Relaxed surfaces of SrThO3 (R3c)

Miller indices refer to the conventional cell with roughly a = 6.1 Å, c = 15.8 Å. A slab's termination, or an adsorbate's site, needn't be the most stable one. Unless it was free, the lattice is the bulk crystal's, which may come from another functional.

A (01-12) slab (18 O, 6 Sr and 6 Th atoms), relaxed in r2SCAN with the first 10 atoms held:
30
Lattice="6.2107 0 0 0 6.3115 0 0 0 26.9977" pbc="T T F"
O 0.684 0.176 12.236
O 2.422 3.332 12.236
Sr 3.105 0.765 12.47
Sr 0 3.921 12.47
O 4.877 2.262 13.787
O 4.439 5.417 13.787
Th 0 0.496 14.463
Th 3.105 3.652 14.463
O 2.018 1.589 14.761
O 1.088 4.745 14.761
O 3.891 3.079 7.949
O 5.425 6.235 7.949
Sr 3.198 0.74 8.039
Sr 6.118 3.896 8.039
O 1.307 2.2 9.272
O 1.798 5.356 9.272
Th 6.197 0.407 9.934
Th 3.119 3.563 9.934
O 4.14 1.42 10.402
O 5.176 4.576 10.402
O 5.561 0.296 16.766
O 3.755 3.452 16.766
Sr 3.074 0.763 16.859
Sr 0.031 3.919 16.859
O 1.371 2.249 18.271
O 1.735 5.405 18.271
Th 6.157 0.508 18.848
Th 3.159 3.664 18.848
O 4.295 1.721 19.077
O 5.021 4.877 19.077

A (11-26) slab (36 O, 12 Sr and 12 Th atoms), relaxed in r2SCAN with the first 20 atoms held:
60
Lattice="8.8548 0 0 -4.3561 9.8357 0 0 0 26.6956" pbc="T T F"
O 4.145 1.991 11.794
Sr -1.562 7.152 11.829
Sr 2.866 7.152 11.829
O 2.619 4.671 12.053
O 0.748 8.43 12.211
O 7.046 3.376 12.492
Th 0.425 4.11 12.528
Th 4.852 4.11 12.528
O 4.216 9.3 12.65
O 5.175 6.369 12.909
Sr 2.866 1.269 13.821
Sr 7.293 1.269 13.821
O -0.211 5.944 13.787
O -1.737 8.624 14.046
O 0.748 2.547 14.203
O 2.69 7.329 14.484
Th 0.496 8.063 14.52
Th 4.923 8.063 14.52
O 4.216 3.418 14.642
O 5.175 0.487 14.901
Sr -1.611 9.277 7.945
O -0.476 4.125 7.969
Sr 2.786 9.258 8.037
O -2.014 6.816 8.072
O 0.516 0.104 8.311
O 2.67 5.481 8.34
Th 0.25 5.978 8.505
Th 4.815 6.091 8.63
O 0.675 8.276 8.712
O 3.997 1.331 8.815
Sr 2.781 3.204 9.734
Sr 7.284 3.151 9.818
O 4.096 7.751 9.808
O 6.992 0.67 10.016
O 5.137 4.525 10.092
O -1.806 9.189 10.495
Th 0.406 0.156 10.567
Th 4.749 0.184 10.563
O -0.24 5.419 10.611
O 0.692 2.423 10.865
O 8.624 0.025 15.734
Sr -1.598 5.132 15.778
Sr 2.994 5.156 15.799
O 7.115 2.679 16.031
O 5.2 6.472 16.204
O 2.688 1.44 16.367
Th 0.51 2.19 16.544
Th 4.941 2.035 16.642
O -0.211 7.374 16.631
O 0.795 4.593 16.876
O 4.365 4.068 17.622
O 5.131 0.38 18.094
O 2.664 6.698 18.126
Sr 3.246 9.296 18.052
Sr -1.795 9.57 18.118
Th 0.504 6.206 18.281
O 0.48 1.136 18.376
O -1.584 5.551 18.394
Th 5.013 6.031 18.448
O -3.54 8.062 18.869

A (10-10) slab (36 O, 12 Sr and 12 Th atoms), relaxed in r2SCAN with the first 20 atoms held:
60
Lattice="6.2107 0 0 0 15.5821 0 0 0 25.1928" pbc="T T F"
O 1.088 6.501 11.396
O 5.123 14.292 11.396
Sr 3.105 1.924 11.771
Th 3.105 5.432 11.771
Sr 3.105 9.715 11.771
Th 3.105 13.223 11.771
O 0.684 1.307 11.913
O 5.527 9.098 11.913
O 4.877 3.904 12.004
O 1.334 11.695 12.004
O 2.018 3.904 13.189
O 4.193 11.695 13.189
Th 0 2.835 13.564
Sr 0 7.118 13.564
Th 0 10.626 13.564
Sr 0 14.909 13.564
O 3.789 6.501 13.706
O 2.422 14.292 13.706
O 4.439 1.307 13.797
O 1.772 9.098 13.797
O 4.305 4.454 7.858
O 1.905 12.245 7.858
Sr 3.299 6.642 8.158
Sr 2.911 14.433 8.158
Th 3.07 2.805 8.301
Th 3.141 10.596 8.301
O 1.698 1.043 8.41
O 4.513 8.834 8.41
O 0.934 6.577 8.546
O 5.277 14.368 8.546
O 4.503 1.806 9.589
O 1.708 9.597 9.589
Sr 6.089 4.575 9.816
Sr 0.122 12.366 9.816
Th 6.2 0.225 9.914
Th 0.011 8.017 9.914
O 2.273 3.807 10.073
O 3.938 11.598 10.073
O 4.439 6.479 10.257
O 1.772 14.27 10.257
O 1.343 1.455 15.044
O 4.868 9.247 15.044
O 1.429 6.073 15.154
O 4.782 13.864 15.154
Th 3.217 0.051 15.393
Sr 3.132 4.293 15.405
Th 2.994 7.842 15.393
Sr 3.078 12.084 15.405
O 5.532 3.794 15.633
O 0.678 11.585 15.633
O 4.39 6.478 16.569
O 1.821 14.269 16.569
Th 0.277 5.77 16.972
Th 5.934 13.561 16.972
O 4.911 0.116 17.079
Sr 0.236 2.05 17.06
O 1.3 7.907 17.079
Sr 5.975 9.841 17.06
O 1.55 4.095 17.434
O 4.661 11.886 17.434
